Relaxed structures from a DFT study of HCHO adsorbed on Ru(0001) precovered with 1.9 (EtCp) per nm²

They can include metastable forms and reference structures, such as a clean host or a free molecule. Learned potentials proposed many of the starting structures, and made any amorphous part.

A slab (C22H29ORu100), relaxed in rev-vdW-DF2 with the first 50 atoms held:
152
Lattice="13.5531 0 0 -6.7765 11.7373 0 0 0 25" pbc="T T F"
Ru 0 1.565 6
Ru 2.711 1.565 6
Ru 5.421 1.565 6
Ru 8.132 1.565 6
Ru 10.842 1.565 6
Ru -1.355 3.912 6
Ru 1.355 3.912 6
Ru 4.066 3.912 6
Ru 6.777 3.912 6
Ru 9.487 3.912 6
Ru -2.711 6.26 6
Ru 0 6.26 6
Ru 2.711 6.26 6
Ru 5.421 6.26 6
Ru 8.132 6.26 6
Ru -4.066 8.607 6
Ru -1.355 8.607 6
Ru 1.355 8.607 6
Ru 4.066 8.607 6
Ru 6.776 8.607 6
Ru -5.421 10.955 6
Ru -2.711 10.955 6
Ru 0 10.955 6
Ru 2.711 10.955 6
Ru 5.421 10.955 6
Ru 1.355 0.782 8.138
Ru 4.066 0.782 8.138
Ru 6.777 0.782 8.138
Ru 9.487 0.782 8.138
Ru 12.198 0.782 8.138
Ru 0 3.13 8.138
Ru 2.711 3.13 8.138
Ru 5.421 3.13 8.138
Ru 8.132 3.13 8.138
Ru 10.843 3.13 8.138
Ru -1.355 5.477 8.138
Ru 1.355 5.477 8.138
Ru 4.066 5.477 8.138
Ru 6.777 5.477 8.138
Ru 9.487 5.477 8.138
Ru -2.711 7.825 8.138
Ru 0 7.825 8.138
Ru 2.711 7.825 8.138
Ru 5.421 7.825 8.138
Ru 8.132 7.825 8.138
Ru -4.066 10.172 8.138
Ru -1.355 10.172 8.138
Ru 1.355 10.172 8.138
Ru 4.066 10.172 8.138
Ru 6.777 10.172 8.138
Ru 2.709 10.944 10.249
Ru -0.004 1.566 10.277
Ru 2.707 1.56 10.282
Ru 5.425 1.563 10.286
Ru 8.136 1.563 10.282
Ru 10.827 1.565 10.289
Ru -1.353 3.917 10.275
Ru 1.35 3.92 10.261
Ru 4.065 3.914 10.27
Ru 6.779 3.919 10.262
Ru 9.489 3.921 10.253
Ru -2.71 6.261 10.281
Ru 0.003 6.255 10.273
Ru 2.7 6.252 10.266
Ru 5.425 6.258 10.28
Ru 8.133 6.267 10.257
Ru -4.059 8.619 10.271
Ru -1.364 8.611 10.277
Ru 1.352 8.609 10.278
Ru 4.067 8.607 10.27
Ru 6.778 8.616 10.278
Ru -5.416 10.953 10.262
Ru -2.716 10.951 10.266
Ru 0 10.955 10.284
Ru 5.414 10.96 10.263
Ru 4.109 0.787 12.327
Ru 6.744 0.767 12.32
Ru 12.194 0.816 12.324
Ru -0.021 3.144 12.323
Ru 2.715 3.118 12.311
Ru 5.396 3.112 12.31
Ru 10.876 3.126 12.319
Ru -1.351 5.464 12.329
Ru -2.689 7.827 12.323
Ru -0.048 7.84 12.325
Ru 2.701 7.811 12.335
Ru 5.441 7.834 12.314
Ru 8.13 7.818 12.312
Ru -1.344 10.164 12.333
Ru 1.368 0.794 12.351
Ru 9.492 0.779 12.379
Ru 8.125 3.108 12.412
Ru 4.059 5.472 12.39
Ru 6.792 5.46 12.389
Ru 9.506 5.483 12.373
Ru 4.076 10.137 12.367
Ru 1.32 10.161 12.373
Ru 6.774 10.16 12.374
Ru 1.345 5.464 12.457
Ru -4.064 10.163 12.462
C 2.728 10.892 14.045
H 3.661 10.271 14.341
O 9.547 0.441 14.411
C 8.207 5.78 14.448
C 3.919 6.543 14.434
C 2.719 7.393 14.442
H 1.811 10.312 14.411
C -6.594 11.451 14.419
C 1.443 0.451 14.471
C 7.527 3.516 14.542
C 8.964 3.559 14.493
C 7.037 4.917 14.484
C 9.407 4.965 14.474
C 3.518 5.162 14.52
C 7.236 10.033 14.501
C 2.042 5.136 14.589
C 1.56 6.486 14.581
H -0.186 7.777 14.612
C -4.845 9.889 14.59
C -4.252 11.191 14.612
H 12.781 0.159 14.723
H 4.327 0.636 14.723
H -1.663 9.944 14.735
H -1.03 5.353 14.767
H 8.186 6.819 14.786
H 4.892 6.919 14.766
H 5.692 2.465 14.92
H 9.589 2.741 14.861
H 1.508 1.41 14.994
H 7.144 1.452 14.997
H 1.494 4.302 15.028
H 4.126 4.369 14.959
H 6.144 5.213 15.04
H 10.319 5.292 14.972
H 2.725 8.323 15.02
H -4.368 9.013 15.032
H 6.553 9.328 14.978
C 0.31 6.999 15.249
C 6.745 2.448 15.265
C -2.977 11.589 15.316
C -0.713 5.951 15.647
C -2.001 10.472 15.651
H -1.606 6.426 16.08
H 0.631 7.564 16.147
H -1.105 10.873 16.148
H 3.498 0.367 16.25
H -2.458 9.718 16.311
H -0.304 5.245 16.387
C 6.792 2.631 16.789
H 6.397 3.615 17.086
H 7.827 2.555 17.156
H 6.192 1.859 17.293

A slab (C22H29ORu100), relaxed in rev-vdW-DF2 with the first 50 atoms held:
152
Lattice="13.5531 0 0 -6.7765 11.7373 0 0 0 25" pbc="T T F"
Ru 0 1.565 6
Ru 2.711 1.565 6
Ru 5.421 1.565 6
Ru 8.132 1.565 6
Ru 10.842 1.565 6
Ru -1.355 3.912 6
Ru 1.355 3.912 6
Ru 4.066 3.912 6
Ru 6.777 3.912 6
Ru 9.487 3.912 6
Ru -2.711 6.26 6
Ru 0 6.26 6
Ru 2.711 6.26 6
Ru 5.421 6.26 6
Ru 8.132 6.26 6
Ru -4.066 8.607 6
Ru -1.355 8.607 6
Ru 1.355 8.607 6
Ru 4.066 8.607 6
Ru 6.776 8.607 6
Ru -5.421 10.955 6
Ru -2.711 10.955 6
Ru 0 10.955 6
Ru 2.711 10.955 6
Ru 5.421 10.955 6
Ru 1.355 0.782 8.138
Ru 4.066 0.782 8.138
Ru 6.777 0.782 8.138
Ru 9.487 0.782 8.138
Ru 12.198 0.782 8.138
Ru 0 3.13 8.138
Ru 2.711 3.13 8.138
Ru 5.421 3.13 8.138
Ru 8.132 3.13 8.138
Ru 10.843 3.13 8.138
Ru -1.355 5.477 8.138
Ru 1.355 5.477 8.138
Ru 4.066 5.477 8.138
Ru 6.777 5.477 8.138
Ru 9.487 5.477 8.138
Ru -2.711 7.825 8.138
Ru 0 7.825 8.138
Ru 2.711 7.825 8.138
Ru 5.421 7.825 8.138
Ru 8.132 7.825 8.138
Ru -4.066 10.172 8.138
Ru -1.355 10.172 8.138
Ru 1.355 10.172 8.138
Ru 4.066 10.172 8.138
Ru 6.777 10.172 8.138
Ru 5.416 1.571 10.246
Ru -0.004 1.568 10.274
Ru 2.716 1.571 10.273
Ru 8.13 1.568 10.271
Ru 10.854 1.568 10.275
Ru -1.358 3.905 10.273
Ru 1.357 3.909 10.296
Ru 4.056 3.908 10.267
Ru 6.771 3.923 10.263
Ru 9.49 3.916 10.26
Ru -2.716 6.254 10.267
Ru 0.001 6.259 10.281
Ru 2.699 6.261 10.266
Ru 5.415 6.256 10.286
Ru 8.127 6.258 10.269
Ru -4.07 8.607 10.272
Ru -1.345 8.605 10.275
Ru 1.353 8.608 10.265
Ru 4.061 8.615 10.279
Ru 6.782 8.609 10.27
Ru 2.712 10.948 10.284
Ru -5.418 10.956 10.264
Ru -2.708 10.952 10.285
Ru -0.003 10.951 10.264
Ru 5.435 10.951 10.266
Ru 1.356 0.79 12.317
Ru 6.78 0.777 12.309
Ru 9.452 0.794 12.297
Ru -0.016 3.12 12.326
Ru 5.4 3.132 12.346
Ru -1.343 5.474 12.313
Ru 1.321 5.453 12.325
Ru 4.083 5.504 12.329
Ru 6.739 5.512 12.333
Ru -2.73 7.835 12.319
Ru 5.445 7.792 12.322
Ru 8.13 7.842 12.338
Ru -4.069 10.129 12.327
Ru -1.37 10.159 12.31
Ru 4.108 10.228 12.345
Ru 4.056 0.743 12.408
Ru 12.194 0.752 12.37
Ru 2.681 3.125 12.446
Ru 8.122 3.128 12.354
Ru 10.837 3.137 12.439
Ru 9.51 5.486 12.369
Ru -0.01 7.815 12.427
Ru 2.725 7.837 12.355
Ru 6.819 10.147 12.398
Ru 1.335 10.184 12.429
O 4.854 11.309 14.075
C 6.048 10.588 14.343
C 4.974 2.81 14.447
C 8.365 4.369 14.431
C 3.429 1.003 14.509
C 4.828 1.342 14.459
C 2.67 2.273 14.543
C 9.993 2.679 14.534
C 8.539 2.933 14.479
C 3.606 3.363 14.542
C 9.672 5.016 14.486
C 1.039 7.457 14.488
C 2.349 8.121 14.467
C 2.067 9.566 14.521
C 10.685 3.936 14.58
C -0.019 8.435 14.566
C 0.649 9.76 14.552
H 7.445 4.882 14.732
H 3.874 5.509 14.652
H 5.616 0.68 14.831
H 0.904 6.432 14.843
H 3.044 0.078 14.942
H 10.421 1.746 14.913
H 7.819 2.258 14.944
H -1.029 5.022 14.865
H 5.825 9.658 14.896
H 2.797 10.295 14.876
H 6.763 11.216 14.906
H 1.676 2.348 14.991
H 5.778 3.276 15.027
H 9.8 5.962 15.019
H 3.201 7.704 15.011
H 0.176 10.643 14.988
H -0.898 3.281 15.117
H 2.266 4.916 15.118
H -1.715 7.231 15.098
H -2.047 8.962 15.06
C 3.341 4.691 15.197
C -1.558 4.148 15.299
C -1.288 8.214 15.359
C 3.779 4.728 16.668
C -1.752 4.363 16.807
H 4.865 4.59 16.767
C -1.042 8.292 16.873
H -2.38 5.244 17.007
H 3.518 5.694 17.125
H 3.282 3.93 17.24
H -0.325 7.521 17.196
H -0.631 9.272 17.159
H 11.313 3.489 17.265
H -0.783 4.517 17.306
H -1.978 8.142 17.431

A slab (C22H29ORu100), relaxed in rev-vdW-DF2 with the first 50 atoms held:
152
Lattice="13.5531 0 0 -6.7765 11.7373 0 0 0 25" pbc="T T F"
Ru 0 1.565 6
Ru 2.711 1.565 6
Ru 5.421 1.565 6
Ru 8.132 1.565 6
Ru 10.842 1.565 6
Ru -1.355 3.912 6
Ru 1.355 3.912 6
Ru 4.066 3.912 6
Ru 6.777 3.912 6
Ru 9.487 3.912 6
Ru -2.711 6.26 6
Ru 0 6.26 6
Ru 2.711 6.26 6
Ru 5.421 6.26 6
Ru 8.132 6.26 6
Ru -4.066 8.607 6
Ru -1.355 8.607 6
Ru 1.355 8.607 6
Ru 4.066 8.607 6
Ru 6.776 8.607 6
Ru -5.421 10.955 6
Ru -2.711 10.955 6
Ru 0 10.955 6
Ru 2.711 10.955 6
Ru 5.421 10.955 6
Ru 1.355 0.782 8.138
Ru 4.066 0.782 8.138
Ru 6.777 0.782 8.138
Ru 9.487 0.782 8.138
Ru 12.198 0.782 8.138
Ru 0 3.13 8.138
Ru 2.711 3.13 8.138
Ru 5.421 3.13 8.138
Ru 8.132 3.13 8.138
Ru 10.843 3.13 8.138
Ru -1.355 5.477 8.138
Ru 1.355 5.477 8.138
Ru 4.066 5.477 8.138
Ru 6.777 5.477 8.138
Ru 9.487 5.477 8.138
Ru -2.711 7.825 8.138
Ru 0 7.825 8.138
Ru 2.711 7.825 8.138
Ru 5.421 7.825 8.138
Ru 8.132 7.825 8.138
Ru -4.066 10.172 8.138
Ru -1.355 10.172 8.138
Ru 1.355 10.172 8.138
Ru 4.066 10.172 8.138
Ru 6.777 10.172 8.138
Ru 0.001 1.558 10.272
Ru 2.712 1.553 10.271
Ru 5.415 1.562 10.262
Ru 8.123 1.564 10.263
Ru 10.845 1.564 10.256
Ru -1.351 3.913 10.283
Ru 1.361 3.923 10.261
Ru 4.054 3.913 10.284
Ru 6.765 3.913 10.27
Ru 9.483 3.904 10.286
Ru -2.713 6.253 10.277
Ru 0.006 6.262 10.258
Ru 2.701 6.258 10.274
Ru 5.419 6.257 10.275
Ru 8.13 6.254 10.258
Ru -4.065 8.613 10.254
Ru -1.36 8.602 10.279
Ru 1.354 8.602 10.278
Ru 4.062 8.598 10.286
Ru 6.783 8.618 10.275
Ru -5.42 10.946 10.262
Ru -2.715 10.952 10.274
Ru 0.006 10.966 10.293
Ru 2.705 10.953 10.277
Ru 5.426 10.951 10.27
Ru 1.381 0.767 12.321
Ru 4.069 0.768 12.328
Ru -0.003 3.135 12.345
Ru 5.406 3.145 12.328
Ru 10.852 3.152 12.315
Ru 9.505 5.449 12.333
Ru -1.359 5.486 12.316
Ru 4.102 5.497 12.325
Ru 6.747 5.486 12.32
Ru 0.015 7.827 12.321
Ru 2.701 7.834 12.34
Ru 5.405 7.784 12.321
Ru 1.361 10.129 12.323
Ru -1.346 10.185 12.317
Ru 6.767 0.763 12.401
Ru 9.462 0.793 12.402
Ru 12.202 0.786 12.354
Ru 2.731 3.13 12.361
Ru 8.123 3.157 12.372
Ru -2.689 7.824 12.368
Ru 8.11 7.812 12.354
Ru 4.075 10.148 12.361
Ru -4.061 10.172 12.444
Ru 6.716 10.176 12.387
Ru 1.354 5.48 12.48
C 5.474 10.649 14.136
H 4.316 10.299 14.195
O 12.367 0.255 14.323
C 7.177 2.321 14.408
C 1.247 2.627 14.403
C -3.983 7.292 14.403
C 8.718 0.553 14.517
C 7.26 0.853 14.516
C 9.46 1.78 14.507
C 8.506 2.9 14.483
C 2.449 3.445 14.477
C 0.081 3.48 14.479
C 8.3 8.015 14.486
C -2.868 8.211 14.492
C -4.878 9.448 14.528
C -3.449 9.569 14.547
C 0.576 4.869 14.573
C 2.013 4.859 14.616
H 1.216 1.566 14.682
H 9.651 6.237 14.701
H 2.248 7.76 14.702
H -0.403 9.893 14.731
H 6.288 2.86 14.758
H 10.486 1.853 14.872
H -0.851 3.154 14.945
H 3.895 5.845 14.946
H -5.533 10.213 14.944
H 2.339 11.366 14.937
H 3.34 3.091 15.004
H 8.709 3.855 14.971
H -0.032 5.671 14.995
H 6.203 7.903 15.005
H -1.931 7.953 14.99
H 5.886 10.044 14.969
H -2.931 10.414 14.998
H 7.063 6.375 15.081
H 5.3 0.422 15.277
C 7.166 7.452 15.316
C 2.89 5.795 15.418
C 6.349 0.186 15.536
C 2.369 7.204 15.654
C -0.243 10.419 15.694
H 0.776 10.166 16.026
H 1.385 7.202 16.15
H 3.069 7.776 16.282
H 3.051 5.303 16.399
H -0.947 10.009 16.434
H 6.542 0.667 16.517
C 7.379 7.645 16.824
H 7.436 8.713 17.084
H 8.315 7.17 17.153
H 6.551 7.2 17.396

A slab (C22H29ORu100), relaxed in rev-vdW-DF2 with the first 50 atoms held:
152
Lattice="13.5531 0 0 -6.7765 11.7373 0 0 0 25" pbc="T T F"
Ru 0 1.565 6
Ru 2.711 1.565 6
Ru 5.421 1.565 6
Ru 8.132 1.565 6
Ru 10.842 1.565 6
Ru -1.355 3.912 6
Ru 1.355 3.912 6
Ru 4.066 3.912 6
Ru 6.777 3.912 6
Ru 9.487 3.912 6
Ru -2.711 6.26 6
Ru 0 6.26 6
Ru 2.711 6.26 6
Ru 5.421 6.26 6
Ru 8.132 6.26 6
Ru -4.066 8.607 6
Ru -1.355 8.607 6
Ru 1.355 8.607 6
Ru 4.066 8.607 6
Ru 6.776 8.607 6
Ru -5.421 10.955 6
Ru -2.711 10.955 6
Ru 0 10.955 6
Ru 2.711 10.955 6
Ru 5.421 10.955 6
Ru 1.355 0.782 8.138
Ru 4.066 0.782 8.138
Ru 6.777 0.782 8.138
Ru 9.487 0.782 8.138
Ru 12.198 0.782 8.138
Ru 0 3.13 8.138
Ru 2.711 3.13 8.138
Ru 5.421 3.13 8.138
Ru 8.132 3.13 8.138
Ru 10.843 3.13 8.138
Ru -1.355 5.477 8.138
Ru 1.355 5.477 8.138
Ru 4.066 5.477 8.138
Ru 6.777 5.477 8.138
Ru 9.487 5.477 8.138
Ru -2.711 7.825 8.138
Ru 0 7.825 8.138
Ru 2.711 7.825 8.138
Ru 5.421 7.825 8.138
Ru 8.132 7.825 8.138
Ru -4.066 10.172 8.138
Ru -1.355 10.172 8.138
Ru 1.355 10.172 8.138
Ru 4.066 10.172 8.138
Ru 6.777 10.172 8.138
Ru 9.487 3.92 10.249
Ru 2.708 10.944 10.248
Ru -0.003 1.564 10.279
Ru 2.704 1.558 10.279
Ru 5.422 1.565 10.286
Ru 8.136 1.564 10.283
Ru 10.827 1.565 10.289
Ru -1.353 3.917 10.277
Ru 1.35 3.922 10.265
Ru 4.066 3.914 10.274
Ru 6.776 3.918 10.266
Ru -2.709 6.26 10.276
Ru 0.002 6.257 10.275
Ru 2.702 6.251 10.265
Ru 5.425 6.258 10.283
Ru 8.13 6.265 10.258
Ru -4.061 8.612 10.268
Ru -1.364 8.613 10.277
Ru 1.35 8.611 10.282
Ru 4.066 8.605 10.273
Ru 6.775 8.617 10.279
Ru -5.418 10.953 10.257
Ru -2.711 10.953 10.261
Ru 0 10.954 10.283
Ru 5.414 10.959 10.262
Ru 4.11 0.781 12.325
Ru 6.736 0.764 12.324
Ru 12.193 0.818 12.324
Ru -0.024 3.145 12.324
Ru 2.721 3.109 12.312
Ru 5.393 3.11 12.314
Ru 10.876 3.126 12.32
Ru -1.356 5.459 12.329
Ru -2.694 7.831 12.32
Ru -0.053 7.846 12.336
Ru 2.704 7.818 12.335
Ru 5.438 7.839 12.315
Ru 8.133 7.817 12.311
Ru -1.348 10.169 12.333
Ru 1.359 0.794 12.354
Ru 9.495 0.782 12.382
Ru 8.12 3.109 12.412
Ru 1.343 5.456 12.43
Ru 4.05 5.475 12.399
Ru 6.785 5.46 12.408
Ru 9.501 5.481 12.358
Ru 4.082 10.14 12.365
Ru -4.058 10.159 12.43
Ru 1.318 10.171 12.372
Ru 6.776 10.159 12.379
C 2.749 10.927 14.039
H 3.682 10.301 14.33
O 9.576 0.471 14.416
C 3.909 6.545 14.449
H 1.828 10.35 14.402
C -6.559 11.458 14.43
C 1.462 0.493 14.48
C 7.541 3.468 14.549
C 8.971 3.623 14.484
C 6.953 4.831 14.503
C 9.311 5.056 14.464
C 3.428 5.19 14.526
C 8.043 5.779 14.458
C 2.756 7.46 14.454
H -0.222 7.914 14.459
C -4.794 9.906 14.538
C 7.284 10.042 14.503
C -4.229 11.227 14.498
C 1.952 5.249 14.582
C 1.555 6.624 14.575
H 12.814 0.151 14.752
H 9.661 2.852 14.839
H -1.024 5.482 14.801
H 7.953 6.813 14.803
H 4.897 6.865 14.793
H -3.233 11.466 14.88
H 7.306 1.386 15.028
H 2.464 2.306 15.031
H 5.787 2.296 14.975
H 3.987 4.362 14.965
H 1.353 4.46 15.032
H 6.022 5.052 15.028
H 10.186 5.446 14.985
H 2.811 8.399 15.012
H -4.289 9.054 14.995
H 6.618 9.332 14.997
H 0.693 2.394 15.08
C 0.287 7.185 15.158
C 1.555 1.745 15.323
C 6.846 2.353 15.295
C -0.738 6.166 15.627
H -1.648 6.67 15.982
H 0.578 7.846 15.998
H -0.343 5.544 16.446
C 1.584 1.452 16.83
C 6.92 2.554 16.816
H 2.452 0.83 17.095
H 0.676 0.916 17.144
H 6.484 3.52 17.115
H 7.965 2.533 17.158
H 6.371 1.757 17.34
H 1.647 2.385 17.41
